Relaxed structures: R-3 ZnGeO3(0001) on P63/mmc MoSe2(0001)

3 cells of ZnGeO3(0001) on 7 of MoSe2(0001), with [1-100] along [5-4-10]; the film is strained by +1.8% and +1.8% in the plane and −1.2% along its normal. The learned potential PET-MAD placed the film on the substrate, for up to three pairs of terminations. DFT then relaxed up to 6 Å on each side of the interface, with the rest of the substrate held and the rest of the film rigid, and the same atoms of each slab alone.

The interface (24 Ge, 28 Mo, 72 O, 56 Se and 24 Zn atoms), relaxed in r2SCAN+rVV10:
204
Lattice="-1.655 8.5995 0 -6.6199 -5.733 0 0 0 56" pbc="T T F"
Se -6.615 -1.911 6.954
Se -3.305 -1.911 6.954
Se -4.96 0.955 6.954
Se -1.65 0.955 6.954
Se -6.615 3.822 6.954
Se -3.305 3.822 6.954
Se -1.65 6.688 6.954
Mo -6.617 -3.823 8.608
Mo -4.962 -0.956 8.608
Mo -1.652 -0.956 8.608
Mo -6.617 1.91 8.608
Mo -3.307 1.91 8.608
Mo -4.962 4.777 8.608
Mo -1.652 4.777 8.608
Se -6.617 -1.912 10.258
Se -3.307 -1.912 10.258
Se -4.962 0.954 10.258
Se -1.653 0.954 10.258
Se -6.617 3.821 10.258
Se -3.308 3.821 10.258
Se -1.653 6.687 10.258
Se -6.62 -3.822 13.542
Se -4.965 -0.955 13.542
Se -1.655 -0.956 13.542
Se -6.62 1.911 13.542
Se -3.31 1.911 13.542
Se -4.965 4.777 13.542
Se -1.655 4.777 13.542
Mo -6.62 -1.911 15.202
Mo -3.31 -1.911 15.202
Mo -4.965 0.956 15.202
Mo -1.655 0.955 15.202
Mo -6.62 3.822 15.202
Mo -3.31 3.822 15.202
Mo -1.655 6.689 15.202
Se -6.62 -3.822 16.861
Se -4.965 -0.955 16.861
Se -1.655 -0.956 16.861
Se -6.62 1.911 16.861
Se -3.31 1.911 16.861
Se -4.965 4.777 16.861
Se -1.655 4.777 16.861
Se -6.62 -1.911 20.105
Se -3.31 -1.911 20.105
Se -4.965 0.956 20.105
Se -1.655 0.955 20.105
Se -6.62 3.822 20.105
Se -3.31 3.822 20.105
Se -1.655 6.689 20.105
Mo -6.62 -3.822 21.764
Mo -4.965 -0.955 21.764
Mo -1.655 -0.956 21.764
Mo -6.62 1.911 21.764
Mo -3.31 1.911 21.764
Mo -4.965 4.777 21.764
Mo -1.655 4.777 21.764
Se -6.62 -1.911 23.424
Se -3.31 -1.911 23.424
Se -4.965 0.956 23.424
Se -1.655 0.955 23.424
Se -6.62 3.822 23.424
Se -3.31 3.822 23.424
Se -1.655 6.689 23.424
Se -6.656 -3.857 26.709
Se -5.009 -1.005 26.717
Se -1.692 -1.004 26.693
Se -6.66 1.866 26.689
Se -3.344 1.86 26.687
Se -4.998 4.737 26.689
Se -1.682 4.726 26.708
Mo -5.003 0.922 28.35
Mo -6.648 3.773 28.345
Mo -3.353 3.768 28.344
Mo -6.66 -1.96 28.385
Mo -3.336 -1.958 28.36
Mo -1.694 0.9 28.353
Mo -1.696 6.646 28.354
Se -6.645 -3.897 30.014
Se -4.986 -0.975 30.013
Se -1.689 -1.003 30.02
Se -6.661 1.873 30.01
Se -3.344 1.861 30.008
Se -4.999 4.726 30.01
Se -1.722 4.733 30.012
Zn -6.28 -5.003 32.729
Zn -4.619 -0.263 32.688
Zn -2.941 4.55 32.749
O -4.169 5.974 33.046
O -5.259 -2.021 33.08
O -2.777 0.098 33.052
O -5.808 1.181 33.071
O -0.871 2.159 33.083
O -3.595 2.792 33.069
O -6.085 3.907 33.062
O -1.095 4.87 33.088
O -1.932 7.552 33.05
Ge -4.063 -3.111 34.007
Ge -7.364 0.719 34.011
Ge -2.415 1.674 34.009
Ge -1.857 -1.191 34.148
Ge -6.82 -2.152 34.191
Ge -5.165 2.626 34.157
O -3.431 -1.678 35.134
O -1.488 0.409 35.136
O -3.96 1.504 35.144
O -6.742 2.148 35.141
O -4.793 4.233 35.14
O -2.308 6.284 35.135
O -5.612 -3.284 35.163
O -6.448 -0.539 35.167
O -1.784 3.1 35.162
Zn -6.276 -5.025 35.908
Zn -4.606 -0.241 35.9
Zn -2.961 4.545 35.909
Zn -4.068 -3.109 36.883
Zn -7.369 0.71 36.887
Zn -2.409 1.674 36.884
O -5.234 -1.654 37.612
O -3.084 -0.074 37.607
O -5.529 1.001 37.609
O -0.564 1.957 37.609
O -3.579 3.123 37.612
O -6.394 3.748 37.607
O -1.429 4.704 37.607
O -3.874 5.779 37.609
O -1.924 7.901 37.612
Ge -6.822 -2.153 38.506
Ge -1.857 -1.197 38.506
Ge -5.167 2.625 38.506
Ge -6.269 -5.019 38.804
Ge -4.614 -0.241 38.804
Ge -2.959 4.536 38.804
O -5.914 -3.394 39.702
O -3.389 -1.368 39.7
O -6.2 -0.742 39.701
O -1.235 0.213 39.701
O -4.259 1.384 39.702
O -6.699 2.454 39.7
O -1.734 3.409 39.7
O -4.545 4.035 39.701
O -2.604 6.161 39.702
Zn -4.066 -3.11 40.44
Zn -7.376 0.712 40.44
Zn -2.411 1.667 40.44
Zn -6.823 -2.154 41.411
Zn -1.858 -1.198 41.411
Zn -5.168 2.624 41.411
O -5.842 0.882 42.149
O -0.877 1.837 42.149
O -4.187 5.659 42.149
O -4.977 -1.865 42.151
O -3.027 0.257 42.154
O -3.322 2.912 42.151
O -6.337 4.079 42.154
O -1.372 5.034 42.154
O -1.667 7.69 42.151
Ge -6.27 -5.019 43.048
Ge -4.615 -0.242 43.048
Ge -2.96 4.536 43.048
Ge -4.063 -3.108 43.346
Ge -7.373 0.714 43.346
Ge -2.408 1.67 43.346
O -5.648 -3.609 44.243
O -3.708 -1.483 44.244
O -6.147 -0.413 44.242
O -1.182 0.543 44.242
O -3.994 1.169 44.243
O -7.018 2.339 44.244
O -2.053 3.295 44.244
O -4.492 4.365 44.242
O -2.338 5.946 44.243
Zn -6.823 -2.154 44.986
Zn -1.858 -1.199 44.986
Zn -5.168 2.623 44.986
Zn -6.273 -5.023 45.93
Zn -4.618 -0.245 45.93
Zn -2.963 4.532 45.93
O -5.273 -1.977 46.713
O -2.791 0.057 46.714
O -5.792 1.187 46.713
O -0.827 2.143 46.713
O -3.618 2.8 46.713
O -6.101 3.879 46.714
O -1.136 4.835 46.714
O -4.137 5.965 46.713
O -1.963 7.578 46.713
Ge -4.066 -3.111 47.697
Ge -7.376 0.711 47.697
Ge -2.411 1.666 47.697
Ge -6.825 -2.156 47.858
Ge -1.86 -1.201 47.858
Ge -5.17 2.621 47.858
O -5.634 -3.254 48.796
O -3.406 -1.681 48.794
O -6.469 -0.575 48.796
O -1.504 0.381 48.796
O -3.979 1.523 48.796
O -6.716 2.141 48.794
O -1.751 3.096 48.794
O -4.814 4.203 48.796
O -2.324 6.301 48.796
Zn -6.274 -5.022 49.032
Zn -4.619 -0.245 49.032
Zn -2.964 4.533 49.032

The strained slab of R-3 ZnGeO3(0001) alone (24 Ge, 72 O and 24 Zn atoms), relaxed in r2SCAN+rVV10:
120
Lattice="-1.655 8.5995 0 -6.6199 -5.733 0 0 0 30.24" pbc="T T F"
Zn -6.272 -5.023 7.014
Zn -4.618 -0.248 7.013
Zn -2.962 4.53 7.014
O -5.259 -2.014 7.251
O -2.768 0.083 7.25
O -5.83 1.189 7.25
O -0.866 2.145 7.251
O -3.604 2.763 7.251
O -6.079 3.905 7.251
O -1.113 4.861 7.252
O -4.175 5.966 7.251
O -1.949 7.542 7.251
Ge -4.068 -3.114 8.188
Ge -7.377 0.708 8.188
Ge -2.413 1.664 8.188
Ge -1.861 -1.203 8.349
Ge -5.171 2.619 8.349
Ge -6.825 -2.158 8.35
O -5.62 -3.293 9.333
O -3.446 -1.678 9.332
O -6.447 -0.547 9.334
O -1.482 0.408 9.333
O -3.966 1.484 9.333
O -6.756 2.143 9.333
O -1.79 3.099 9.332
O -4.792 4.23 9.333
O -2.311 6.263 9.333
Zn -6.274 -5.026 10.116
Zn -4.619 -0.248 10.116
Zn -2.964 4.529 10.116
Zn -4.067 -3.116 11.057
Zn -7.378 0.706 11.057
Zn -2.413 1.662 11.057
O -5.238 -1.662 11.806
O -3.088 -0.081 11.802
O -5.534 0.994 11.804
O -0.569 1.949 11.804
O -3.583 3.116 11.806
O -6.398 3.741 11.802
O -1.433 4.696 11.802
O -3.879 5.771 11.804
O -1.928 7.893 11.806
Ge -6.826 -2.16 12.701
Ge -1.861 -1.205 12.701
Ge -5.171 2.617 12.701
Ge -6.274 -5.026 12.999
Ge -4.619 -0.249 12.999
Ge -2.964 4.529 12.999
O -5.919 -3.401 13.897
O -3.393 -1.376 13.895
O -6.205 -0.75 13.896
O -1.24 0.206 13.896
O -4.264 1.376 13.897
O -6.703 2.446 13.895
O -1.739 3.402 13.895
O -4.55 4.028 13.896
O -2.609 6.154 13.897
Zn -4.07 -3.118 14.635
Zn -7.38 0.704 14.635
Zn -2.415 1.66 14.635
Zn -6.827 -2.161 15.605
Zn -1.862 -1.206 15.605
Zn -5.172 2.616 15.605
O -4.982 -1.873 16.346
O -3.032 0.249 16.348
O -5.847 0.874 16.344
O -0.882 1.83 16.344
O -3.327 2.905 16.346
O -6.342 4.071 16.348
O -1.377 5.027 16.348
O -4.192 5.652 16.344
O -1.672 7.682 16.346
Ge -6.275 -5.027 17.243
Ge -4.62 -0.249 17.243
Ge -2.965 4.528 17.243
Ge -4.067 -3.115 17.541
Ge -7.377 0.707 17.541
Ge -2.412 1.662 17.541
O -5.653 -3.616 18.438
O -3.712 -1.49 18.439
O -6.152 -0.42 18.437
O -1.187 0.535 18.437
O -3.998 1.161 18.438
O -7.022 2.332 18.439
O -2.057 3.287 18.439
O -4.497 4.357 18.437
O -2.343 5.939 18.438
Zn -6.828 -2.162 19.18
Zn -1.863 -1.207 19.18
Zn -5.173 2.615 19.18
Zn -6.277 -5.031 20.125
Zn -4.622 -0.253 20.125
Zn -2.967 4.524 20.125
O -5.277 -1.985 20.908
O -2.795 0.049 20.908
O -5.796 1.179 20.908
O -0.831 2.135 20.908
O -3.622 2.792 20.908
O -6.105 3.871 20.908
O -1.14 4.827 20.908
O -4.141 5.957 20.908
O -1.967 7.57 20.908
Ge -4.071 -3.119 21.892
Ge -7.381 0.703 21.892
Ge -2.416 1.659 21.892
Ge -6.829 -2.164 22.053
Ge -1.864 -1.208 22.053
Ge -5.174 2.614 22.053
O -5.638 -3.262 22.991
O -3.411 -1.689 22.989
O -6.473 -0.583 22.991
O -1.508 0.373 22.991
O -3.983 1.515 22.991
O -6.721 2.133 22.989
O -1.756 3.089 22.989
O -4.818 4.195 22.991
O -2.329 6.293 22.991
Zn -6.278 -5.03 23.227
Zn -4.623 -0.252 23.227
Zn -2.969 4.525 23.227
